Relaxed structures from a DFT study of interstitial H near the interface of amorphous Al2O3 on amorphous InGa3Zn2O8

They can include metastable forms and reference structures, such as a clean host or a free molecule. Learned potentials proposed many of the starting structures, and made any amorphous part.

A periodic cell (Al52Ga30HIn10O158Zn20, charge -1), relaxed in r2SCAN:
271
Lattice="11 0 0 0 11 0 0 0 25.3497" pbc="T T T"
Ga 8.375 3.897 0.239
O 7.878 9.365 0.226
O 0.29 9.89 0.277
In 2.517 3.883 0.457
Zn 7.609 0.334 0.718
Zn 3.607 0.655 0.686
O 5.613 7.183 0.734
Ga 9.597 9.066 0.932
Ga 5.543 5.219 0.976
Ga 3.437 7.333 1.01
O 3.686 5.459 1.148
O 5.787 3.172 1.215
O 8.963 5.451 1.165
O 1.514 7.712 1.191
In 10.998 6.166 1.259
O 8.996 2.806 1.611
O 2.997 2.265 1.69
Zn 10.942 2.838 1.716
O 3.305 10.058 1.705
O 0.362 0.955 1.782
Zn 1.444 9.706 1.906
O 9.012 10.541 2.129
O 6.294 0.342 2.157
O 0.812 4.434 2.334
O 9.884 7.772 2.327
Ga 6.058 2.079 2.635
O 6.009 5.484 2.808
Zn 8.313 6.361 2.794
O 3.931 7.784 2.79
O 7.277 7.967 3.082
Ga 10.297 0.349 3.209
Zn 8.74 3.625 3.311
Ga 5.634 7.27 3.336
Ga 3.855 9.805 3.439
In 7.308 9.992 3.438
Ga 2.849 1.988 3.481
O 0.4 9.798 3.612
O 7.325 2.408 3.93
O 4.675 2.499 3.893
O 0.978 6.686 3.879
Zn 4.809 4.545 3.956
Ga 10.738 8.037 3.959
O 2.875 0.299 4.101
Ga 1.3 4.767 4.099
O 10.033 1.845 4.326
O 8.725 5.2 4.33
O 5.45 9.712 4.334
Zn 2.819 7.112 4.383
O 1.789 2.919 4.608
O 3.129 5.19 4.694
O 8.699 10.648 4.891
O 3.019 8.892 5.058
Ga 8.313 1.486 5.237
O 5.205 7.177 5.168
Zn 1.653 10.304 5.151
Ga 5.476 2.389 5.623
O 5.923 4.202 5.643
O 10.012 7.93 5.614
O 0.525 4.663 5.831
Zn 10.717 2.874 5.982
Ga 4.751 8.849 5.974
O 6.664 1.088 6.111
In 7.814 4.951 6.247
Zn 4.808 5.834 6.436
O 8.77 2.815 6.548
In 2.429 3.85 6.614
Zn 10.752 6.284 6.6
In 9.049 9.464 6.641
O 0.533 10.27 6.656
O 4.045 2.441 6.787
O 4.614 10.455 6.955
O 7 9.053 7.064
O 1.324 7.055 7.441
O 9.204 5.701 7.519
Ga 6.4 10.784 7.498
O 1 2.483 7.56
O 6.327 5.938 7.67
Zn 1.441 0.583 7.759
O 3.637 5.107 7.769
O 4.241 8.034 7.771
Ga 0.839 8.743 7.758
O 8.572 0.103 8.044
Ga 4.42 1.94 8.517
In 8.075 2.205 8.535
O 10.085 8.87 8.474
Ga 3.882 9.806 8.592
O 6.122 1.238 8.715
Zn 2.872 6.721 8.704
In 6.19 7.783 8.752
O 3.164 0.689 8.871
O 2.058 9.491 8.855
Ga 5.483 4.808 9.02
O 7.186 3.989 9.175
Zn 8.903 5.03 9.293
O 0.163 0.678 9.467
Ga 0.554 2.645 9.48
O 5.582 9.75 9.491
O 9.757 3.135 9.571
O 4.49 3.309 9.742
Ga 9.534 10.817 9.693
O 1.705 4.078 9.851
Ga 9.526 7.872 9.927
O 4.9 6.332 9.969
O 7.783 7.375 9.998
Zn 1.863 10.968 10.304
O 10.082 6.21 10.399
Zn 6.346 0.234 10.534
O 8.241 0.973 10.528
O 2.03 7.069 10.559
Ga 3.109 3.356 11.008
O 9.794 9.44 10.994
O 1.826 1.835 11.067
In 0.834 5.445 11.208
O 3.037 9.832 11.284
In 9.133 2.6 11.665
Zn 7.854 6.316 11.71
Ga 4.455 6.454 11.771
Ga 2.191 8.345 11.878
O 3.364 4.961 12.02
O 5.382 0.906 12.053
O 10.915 3.628 12.056
O 8.151 4.461 12.119
O 6.107 6.932 12.413
H 3.7 2.628 12.488
Zn 3.795 0.018 12.584
Ga 1.029 1.554 12.727
O 10.26 1.058 12.815
Ga 9.85 9.123 12.849
O 3.532 7.609 12.959
O 8.537 7.817 13.003
O 0.654 8.403 13.023
O 0.645 5.702 13.318
O 2.042 0.135 13.437
Ga 6.138 1.905 13.367
O 7.998 2.124 13.6
Zn 4.004 4.012 13.617
Ga 6.776 8.237 13.553
O 5.963 3.708 13.678
Al 0.107 4.104 13.795
Al 7.801 4.105 13.811
O 6.577 10.023 13.783
O 1.311 2.807 14
Al 0.723 7.12 14.291
O 9.698 10.041 14.443
Ga 9.431 0.965 14.568
O 9.513 4.048 14.587
O 7.493 5.623 14.781
Al 3.768 7.529 14.78
O 4.191 5.706 14.944
O 5.505 1.37 15.087
O 5.761 7.621 15.083
O 3.402 9.356 15.063
Al 2.027 10.517 15.083
O 2.122 6.869 15.274
Al 6.487 10.866 15.296
O 10.357 7.316 15.355
O 3.28 3.445 15.5
Al 5.856 5.781 15.575
Al 8.788 6.515 15.696
Al 1.506 2.546 15.779
Al 2.567 5.163 15.814
O 8.071 0.404 15.905
O 10.55 1.927 15.877
O 0.841 4.321 15.884
O 2.314 0.977 16.018
Al 9.961 9.025 15.953
O 0.715 9.692 16
Al 4.802 2.723 16.124
O 8.269 8.227 16.073
Al 9.854 3.598 16.363
O 5.836 4.141 16.464
O 5.772 9.829 16.508
Al 6.593 8.216 16.724
Al 4.102 9.4 16.708
O 9.039 5.219 16.92
O 8.147 2.91 16.952
O 4.113 7.691 17.011
O 6.708 6.378 17.166
Al 7.357 4.464 17.342
Al 8.043 1.247 17.464
O 4.394 1.97 17.635
O 2.661 5.335 17.573
O 2.965 10.236 17.641
Al 1.214 9.662 17.73
O 1.629 2.591 17.754
Al 2.767 1.063 17.888
Al 2.938 7.005 18.124
O 10.257 9.155 18.065
O 10.408 3.504 18.181
O 1.478 7.998 18.21
O 6.621 0.644 18.323
Al 1.277 4.369 18.293
O 9.444 0.852 18.477
Al 0.014 1.836 18.512
O 6.919 8.556 18.45
O 0.978 0.236 18.566
O 0.211 5.767 18.569
Al 9.551 5.09 18.929
Al 7.329 6.854 18.914
Al 10.838 7.471 18.93
O 7.595 4.813 19.072
O 9.079 6.902 19.072
Al 5.224 1.591 19.192
Al 9.543 10.279 19.327
Al 6.465 10.087 19.363
O 3.485 0.978 19.653
O 4.815 9.38 19.657
O 3.535 6.824 19.76
O 1.964 4.265 20.043
O 6.054 2.94 20.121
O 6.044 6.465 20.086
O 0.561 1.918 20.233
O 8.048 10.095 20.213
Al 1.078 0.172 20.462
Al 6.238 4.726 20.521
O 5.796 0.494 20.615
Al 4.991 7.854 20.634
O 2.207 9.77 20.589
O 9.873 4.728 20.656
O 0.279 7.532 20.654
Al 3.881 10.519 20.664
Al 3.021 5.511 20.799
O 10.531 10.34 20.757
Al 1.39 3.055 21.23
O 4.448 4.619 21.382
Al 6.653 1.846 21.477
Al 0.12 5.861 21.51
Al 1.824 8.17 21.522
O 6.336 8.595 21.62
O 1.875 6.257 21.91
O 3.679 8.19 21.89
Al 7.698 9.58 21.881
O 8.339 2.355 21.971
O 7.279 4.892 22.03
Al 8.976 4.234 22.144
O 2.767 2.468 22.249
O 1.097 0.42 22.264
O 0.475 3.974 22.392
O 4.005 10.945 22.48
Al 10.719 10.188 22.583
Al 4.209 3.417 22.669
O 9.858 6.055 22.746
O 9.188 9.064 22.709
O 7.191 0.104 22.847
O 5.708 2.486 22.842
Al 2.568 0.838 23.044
O 0.911 8.839 23.032
O 5.084 6.378 23.439
Al 8.525 1.358 23.456
Al 6.66 5.763 23.457
Al 4.294 7.9 23.489
Al 5.463 10.799 23.528
Al 9.322 7.484 23.55
O 10.029 0.476 23.873
O 9.325 3.788 23.947
Al 0.095 3.953 24.078
O 7.657 7.113 24.052
O 5.458 9.14 24.155
O 4.098 3.489 24.432
O 2.962 8.006 24.638
O 2.158 0.557 24.7
Al 5.758 2.599 24.775
O 6.7 4.575 24.84
Al 1.136 8.385 24.781
O 5.165 0.872 24.89
O 7.591 1.918 24.865
O 0.977 5.152 25.004
O 10.349 7.697 24.985
O 0.553 2.583 25.099
Al 6.655 8.196 25.083
Al 0.449 0.742 25.247

A periodic cell (Al52Ga30HIn10O158Zn20, charge +1), relaxed in r2SCAN:
271
Lattice="11 0 0 0 11 0 0 0 25.3497" pbc="T T T"
Ga 8.355 3.879 0.227
O 7.87 9.367 0.237
O 0.281 9.906 0.294
In 2.516 3.91 0.42
Zn 7.561 0.315 0.693
Zn 3.597 0.684 0.67
O 5.647 7.205 0.799
Ga 5.547 5.237 0.944
Ga 9.59 9.08 0.933
Ga 3.41 7.343 1.016
O 8.939 5.444 1.149
O 5.8 3.182 1.206
O 3.689 5.476 1.164
In 10.963 6.181 1.212
O 1.5 7.723 1.197
O 8.966 2.797 1.624
O 2.989 2.303 1.668
Zn 10.921 2.882 1.691
O 0.369 0.999 1.764
O 3.291 10.141 1.762
Zn 1.451 9.696 1.902
O 6.283 0.331 2.167
O 8.992 10.539 2.151
O 0.77 4.487 2.329
O 9.874 7.773 2.334
Ga 6.031 2.069 2.603
O 6.014 5.488 2.793
Zn 8.304 6.389 2.755
O 3.918 7.849 2.783
Ga 10.307 0.371 3.143
O 7.272 7.982 3.163
Zn 8.665 3.63 3.285
Ga 5.618 7.277 3.258
Ga 2.812 2.012 3.443
Ga 3.856 9.895 3.481
In 7.296 10.005 3.466
O 0.384 9.82 3.608
O 4.648 2.531 3.85
Zn 4.77 4.555 3.873
O 1.027 6.748 3.908
O 7.24 2.389 3.996
Ga 10.737 8.05 3.956
Ga 1.285 4.851 4.067
O 2.846 0.366 4.162
O 10.003 1.831 4.285
O 8.746 5.208 4.282
Zn 2.864 7.171 4.391
O 5.431 9.868 4.435
O 1.748 2.97 4.555
O 3.144 5.208 4.718
O 8.641 10.649 4.968
O 5.132 7.271 5.117
O 2.995 8.961 5.099
Zn 1.593 10.337 5.138
Ga 8.34 1.489 5.253
Ga 5.577 2.448 5.51
O 5.937 4.27 5.6
O 10.066 7.946 5.641
Zn 10.738 2.924 5.81
O 0.556 4.713 5.825
Ga 4.701 8.924 5.993
In 7.851 5.003 6.175
O 6.714 1.199 6.257
Zn 4.833 5.868 6.329
O 8.809 2.861 6.508
In 2.473 3.855 6.493
Zn 10.776 6.301 6.636
O 4.088 2.448 6.673
In 9.119 9.492 6.677
O 0.533 10.256 6.702
O 4.637 10.508 7.106
O 7.074 9.093 7.18
O 0.96 2.471 7.418
O 9.209 5.693 7.504
O 1.378 7.017 7.514
Ga 6.465 10.799 7.512
O 6.362 6.046 7.569
Zn 1.422 0.587 7.746
O 3.737 5.036 7.755
O 4.256 8.061 7.78
Ga 0.868 8.713 7.781
O 8.669 0.175 8.099
Ga 4.422 1.718 8.281
In 8.014 2.245 8.455
O 10.118 8.839 8.476
Zn 2.949 6.703 8.7
Ga 3.879 9.746 8.711
O 6.104 1.182 8.8
Ga 5.454 4.891 8.799
In 6.216 7.808 8.775
O 3.055 0.731 8.87
O 2.047 9.458 8.933
O 7.038 3.981 9.119
Ga 0.335 2.749 9.171
Zn 8.748 5.165 9.286
O 9.618 3.232 9.524
O 0.195 0.851 9.627
O 4.494 3.143 9.72
O 5.535 9.68 9.664
O 1.622 3.934 9.79
Ga 9.53 10.922 9.785
O 4.868 6.274 9.905
O 7.829 7.197 9.939
Ga 9.531 7.887 9.935
H 5.242 2.842 10.269
O 10.185 6.24 10.304
Zn 1.849 10.991 10.337
Zn 6.327 0.2 10.633
O 8.2 1.021 10.58
O 2.298 6.88 10.709
Ga 2.963 3.281 10.882
O 9.754 9.468 10.985
In 0.793 5.404 11.209
O 3.017 9.81 11.297
O 2.382 1.667 11.494
In 9.17 2.612 11.677
Ga 4.293 6.401 11.688
Zn 7.73 6.307 11.755
Ga 2.202 8.331 11.942
O 5.28 1.128 12.006
O 0.007 3.556 12.045
O 3.527 4.62 12.012
O 8.188 4.475 12.105
O 5.971 6.959 12.331
Zn 3.677 0.171 12.511
O 10.266 1.037 12.793
Ga 1.044 1.467 12.814
Ga 9.809 9.098 12.85
O 8.427 7.858 12.931
O 3.462 7.487 13.025
O 0.598 8.32 12.96
O 0.718 5.644 13.3
Ga 6.177 1.886 13.402
Ga 6.659 8.264 13.493
O 1.971 10.993 13.492
O 8.023 2.119 13.595
O 5.99 3.701 13.636
O 6.502 10.072 13.726
Al 0.175 4.061 13.841
Al 7.832 4.108 13.806
Zn 4.116 4.16 13.767
O 1.38 2.757 14.011
Al 0.726 7.073 14.273
O 9.704 10.022 14.433
Ga 9.43 0.942 14.573
O 9.537 4.027 14.557
O 7.498 5.626 14.756
Al 3.75 7.518 14.852
O 4.203 5.716 15.014
O 5.503 1.377 15.096
O 5.775 7.627 15.075
O 3.41 9.319 15.108
Al 2.041 10.47 15.153
O 2.095 6.84 15.304
O 10.337 7.293 15.295
Al 6.461 10.854 15.289
O 3.308 3.444 15.5
Al 5.886 5.801 15.609
Al 8.779 6.506 15.707
O 10.558 1.91 15.85
Al 1.512 2.516 15.799
O 0.837 4.299 15.812
Al 2.536 5.147 15.849
O 8.056 0.384 15.884
Al 9.976 9.001 15.946
O 2.333 0.96 16.033
O 0.706 9.66 16.032
O 8.295 8.229 16.083
Al 4.809 2.714 16.162
Al 9.85 3.576 16.356
O 5.856 4.135 16.457
O 5.773 9.814 16.506
Al 6.63 8.228 16.728
Al 4.111 9.37 16.756
O 8.154 2.878 16.934
O 9.039 5.193 16.902
O 4.103 7.65 17.008
O 6.737 6.385 17.157
Al 7.374 4.428 17.349
Al 8.036 1.217 17.459
O 2.641 5.302 17.596
O 4.386 1.962 17.658
O 1.624 2.587 17.749
O 2.952 10.211 17.653
Al 1.199 9.634 17.769
Al 2.759 1.042 17.911
Al 2.932 6.976 18.142
O 10.268 9.133 18.097
O 10.403 3.486 18.175
O 1.478 7.968 18.229
O 6.613 0.631 18.323
Al 1.283 4.343 18.362
O 9.442 0.827 18.464
Al 0.003 1.82 18.524
O 6.927 8.553 18.455
O 0.982 0.233 18.569
O 0.211 5.74 18.592
Al 9.55 5.07 18.945
Al 7.333 6.849 18.92
Al 10.836 7.449 18.952
O 7.597 4.792 19.07
O 9.081 6.879 19.066
Al 5.218 1.577 19.209
Al 9.538 10.262 19.339
Al 6.463 10.08 19.376
O 4.811 9.366 19.647
O 3.476 0.959 19.667
O 3.541 6.805 19.77
O 6.044 2.929 20.131
O 1.982 4.248 20.073
O 6.047 6.455 20.081
O 0.56 1.918 20.235
O 8.044 10.089 20.224
Al 1.078 0.168 20.468
Al 6.232 4.716 20.523
O 5.794 0.478 20.619
Al 4.991 7.843 20.633
O 2.196 9.756 20.591
O 9.867 4.715 20.671
O 0.267 7.516 20.675
Al 3.873 10.495 20.672
Al 3.026 5.508 20.827
O 10.529 10.342 20.764
Al 1.394 3.036 21.25
O 4.459 4.629 21.407
Al 6.653 1.83 21.481
Al 0.121 5.843 21.532
Al 1.814 8.161 21.532
O 6.33 8.587 21.624
O 1.876 6.257 21.928
O 3.678 8.185 21.89
Al 7.693 9.575 21.89
O 8.335 2.353 21.968
O 7.269 4.893 22.031
Al 8.956 4.218 22.143
O 1.095 0.424 22.266
O 2.775 2.458 22.259
O 0.488 3.98 22.393
O 4.004 10.931 22.486
Al 10.714 10.191 22.584
Al 4.215 3.408 22.669
O 9.186 9.066 22.715
O 5.706 2.47 22.847
O 9.862 6.04 22.773
O 7.191 0.106 22.852
Al 2.57 0.829 23.043
O 0.907 8.846 23.039
Al 8.53 1.367 23.457
Al 6.655 5.774 23.45
O 5.081 6.4 23.509
Al 9.321 7.483 23.547
Al 4.288 7.921 23.495
Al 5.463 10.805 23.53
O 10.032 0.483 23.879
O 9.318 3.767 23.944
Al 0.083 3.972 24.069
O 7.656 7.117 24.053
O 5.458 9.149 24.166
O 4.107 3.5 24.433
O 2.152 0.56 24.7
O 2.961 8.037 24.656
Al 5.761 2.603 24.765
O 6.693 4.578 24.828
Al 1.13 8.406 24.782
O 5.175 0.873 24.903
O 7.589 1.922 24.867
O 0.975 5.174 24.988
O 10.34 7.712 24.99
O 0.552 2.608 25.095
Al 6.652 8.196 25.081
Al 0.445 0.761 25.234

A periodic cell (Al52Ga30HIn10O158Zn20, charge -1), relaxed in HSE06:
271
Lattice="11 0 0 0 11 0 0 0 25.3497" pbc="T T T"
Ga 8.356 3.933 0.207
O 7.833 9.362 0.21
O 0.26 9.881 0.252
In 2.509 3.883 0.408
O 5.569 7.174 0.642
Zn 7.477 0.307 0.719
Zn 3.572 0.68 0.693
Ga 9.552 9.08 0.909
Ga 5.524 5.232 0.951
Ga 3.447 7.322 0.969
O 3.667 5.45 1.108
O 8.916 5.488 1.136
O 5.761 3.173 1.211
O 1.5 7.701 1.162
In 10.952 6.188 1.252
O 8.992 2.853 1.56
Zn 10.929 2.856 1.621
O 0.328 0.972 1.686
O 2.955 2.302 1.699
O 3.272 10.101 1.741
Zn 1.429 9.666 1.86
O 8.939 10.533 2.13
O 6.234 0.353 2.228
O 0.705 4.457 2.319
O 9.827 7.803 2.311
Ga 6.001 2.107 2.666
O 3.929 7.796 2.739
O 5.974 5.534 2.767
Zn 8.244 6.395 2.759
Ga 10.272 0.378 3.078
O 7.213 7.993 3.108
Zn 8.703 3.681 3.241
Ga 5.586 7.285 3.401
Ga 2.834 2.027 3.496
Ga 3.84 9.854 3.457
In 7.248 9.998 3.489
O 0.343 9.834 3.552
O 0.873 6.727 3.827
O 4.638 2.55 3.927
O 7.321 2.462 3.88
Zn 4.727 4.596 3.878
Ga 10.656 8.085 3.949
O 2.883 0.346 4.133
Ga 1.191 4.809 4.055
O 10 1.788 4.238
Zn 2.748 7.098 4.239
O 8.677 5.236 4.292
O 5.39 9.662 4.413
O 1.699 2.92 4.595
O 3.015 5.185 4.55
O 2.905 8.87 4.965
Zn 1.557 10.307 5.046
O 8.564 10.651 4.981
Ga 8.277 1.506 5.153
O 5.066 7.136 5.192
O 5.856 4.328 5.514
Ga 5.414 2.553 5.726
O 10.058 8.102 5.655
Zn 10.739 2.835 5.835
O 0.452 4.719 5.784
O 6.562 1.144 6.028
Ga 4.501 8.753 5.994
In 7.811 4.882 6.199
O 8.786 2.809 6.426
In 2.362 3.932 6.504
Zn 4.877 5.804 6.561
Zn 10.769 6.392 6.625
O 3.892 2.333 6.802
In 9.053 9.564 6.753
O 0.962 10.526 6.79
O 4.425 10.378 6.98
O 7.056 9.166 7.25
Ga 6.206 10.779 7.227
Zn 2.256 0.887 7.365
O 0.99 2.479 7.433
O 9.213 5.658 7.448
O 1.313 7.219 7.46
O 3.477 5.137 7.662
O 6.448 5.96 7.709
O 4.269 8.006 7.791
Ga 0.968 8.953 7.797
O 6.323 3.279 7.945
O 8.997 0.273 8.067
In 8.018 2.115 8.374
Ga 4.755 2.084 8.518
O 10.197 8.954 8.477
Zn 2.872 6.738 8.631
O 6.188 0.87 8.736
In 6.211 7.768 8.836
Ga 3.937 9.779 8.768
O 3.39 0.8 8.968
Ga 5.853 4.746 9.116
O 2.15 9.464 9.059
Ga 0.343 2.705 9.18
Zn 8.96 5.221 9.271
O 9.562 3.23 9.427
O 1.615 3.917 9.821
O 5.454 9.514 9.806
Ga 9.655 10.976 9.804
O 0.23 0.979 9.924
O 4.634 3.341 9.85
H 7.347 4.679 9.914
O 4.975 6.228 9.935
Ga 9.623 7.966 9.925
O 7.915 7.346 9.971
Zn 1.967 0.129 10.251
O 10.308 6.315 10.275
Zn 6.3 0.117 10.603
O 8.226 1.013 10.557
O 2.35 6.927 10.705
Ga 3.106 3.348 10.822
O 9.834 9.507 11.016
In 0.902 5.419 11.179
O 2.95 9.907 11.401
O 2.479 1.795 11.593
In 9.136 2.586 11.644
Zn 7.757 6.309 11.711
Ga 4.321 6.422 11.667
O 10.963 3.56 11.948
Ga 2.234 8.372 11.943
O 5.362 1.006 12.076
O 3.443 4.717 12.053
O 8.253 4.475 12.185
O 6.009 6.934 12.37
Zn 3.661 0.253 12.544
Ga 1.075 1.572 12.819
O 10.285 1.143 12.876
Ga 9.841 9.083 12.855
O 3.493 7.51 13.026
O 8.473 7.837 12.959
O 0.631 8.319 12.99
O 0.634 5.641 13.277
Ga 6.191 1.877 13.413
Ga 6.702 8.236 13.513
O 1.955 0.116 13.568
O 8.026 2.136 13.641
O 5.987 3.687 13.667
Al 0.03 4.058 13.657
Zn 4.125 4.199 13.747
Al 7.832 4.086 13.848
O 6.578 10.027 13.792
O 1.259 2.88 14.085
Al 0.724 7.051 14.266
O 9.722 10.026 14.431
Ga 9.453 0.959 14.599
O 9.559 4.048 14.621
O 7.508 5.601 14.808
Al 3.747 7.51 14.844
O 4.219 5.718 15.045
O 5.527 1.368 15.122
O 5.793 7.616 15.101
O 3.378 9.314 15.12
Al 2.026 10.495 15.179
O 2.097 6.784 15.281
O 10.348 7.284 15.309
Al 6.489 10.847 15.315
O 3.311 3.441 15.495
Al 5.893 5.798 15.635
Al 8.792 6.493 15.731
O 8.082 0.38 15.912
O 10.558 1.911 15.917
Al 1.465 2.527 15.851
Al 2.578 5.129 15.898
Al 9.98 8.996 15.921
O 2.317 0.982 16.069
O 8.31 8.215 16.11
O 0.693 9.668 16.059
Al 4.811 2.707 16.164
O 0.887 4.286 16.169
Al 9.882 3.581 16.407
O 5.856 4.128 16.482
O 5.771 9.81 16.522
Al 6.63 8.221 16.736
Al 4.104 9.374 16.749
O 9.045 5.192 16.94
O 8.16 2.879 16.956
O 4.103 7.662 17.016
O 6.738 6.378 17.181
Al 7.379 4.424 17.359
Al 8.051 1.219 17.478
O 2.716 5.321 17.638
O 2.94 10.212 17.649
O 4.392 1.956 17.666
O 1.623 2.536 17.83
Al 1.191 9.627 17.791
Al 2.761 1.04 17.929
O 10.277 9.114 18.135
O 10.379 3.469 18.232
Al 1.247 4.356 18.221
Al 2.949 6.991 18.161
O 1.486 7.963 18.244
O 6.625 0.619 18.332
O 9.446 0.822 18.49
O 6.92 8.539 18.467
O 0.964 0.205 18.613
Al 0.011 1.814 18.562
O 0.194 5.748 18.577
Al 7.33 6.837 18.932
Al 9.55 5.066 18.96
Al 10.831 7.443 18.96
O 7.586 4.784 19.082
O 9.072 6.869 19.099
Al 5.227 1.552 19.209
Al 9.552 10.257 19.348
Al 6.464 10.064 19.392
O 4.804 9.361 19.642
O 3.497 0.933 19.67
O 3.551 6.818 19.79
O 1.94 4.269 20.035
O 6.05 2.91 20.131
O 6.044 6.441 20.093
O 8.054 10.082 20.22
O 0.545 1.891 20.281
Al 1.058 0.149 20.494
Al 6.224 4.699 20.517
O 5.813 0.464 20.623
Al 4.99 7.837 20.634
O 2.177 9.745 20.591
O 9.86 4.703 20.682
O 0.271 7.492 20.677
Al 3.855 10.463 20.674
Al 3.014 5.487 20.792
O 10.514 10.325 20.79
Al 1.391 3.061 21.216
O 4.437 4.582 21.368
Al 6.652 1.821 21.48
Al 0.134 5.821 21.529
Al 1.811 8.145 21.526
O 6.337 8.601 21.585
O 1.895 6.255 21.916
O 3.673 8.233 21.877
Al 7.693 9.578 21.882
O 8.324 2.345 21.979
O 7.257 4.872 22.029
Al 8.944 4.216 22.142
O 2.752 2.448 22.237
O 1.089 0.378 22.292
O 0.512 4.005 22.385
O 3.996 10.947 22.473
Al 4.203 3.379 22.648
Al 10.702 10.163 22.596
O 9.171 9.051 22.718
O 7.186 0.097 22.848
O 5.69 2.441 22.843
O 9.866 6.032 22.764
Al 2.56 0.828 23.037
O 0.885 8.807 23.031
Al 6.631 5.763 23.434
O 5.067 6.396 23.366
Al 8.507 1.353 23.465
Al 9.314 7.466 23.539
Al 4.278 7.914 23.47
Al 5.452 10.816 23.512
O 10.012 0.471 23.865
O 9.317 3.772 23.93
O 7.64 7.105 24.019
Al 0.083 3.977 24.054
O 5.447 9.15 24.118
O 4.087 3.467 24.41
O 2.949 8.013 24.623
O 2.156 0.549 24.692
Al 5.746 2.587 24.776
O 6.671 4.577 24.821
Al 1.112 8.369 24.77
O 5.163 0.852 24.911
O 7.561 1.902 24.864
O 0.572 2.589 25.03
O 0.949 5.151 25.019
O 10.318 7.695 24.983
Al 6.632 8.191 25.033
Al 0.436 0.74 25.189
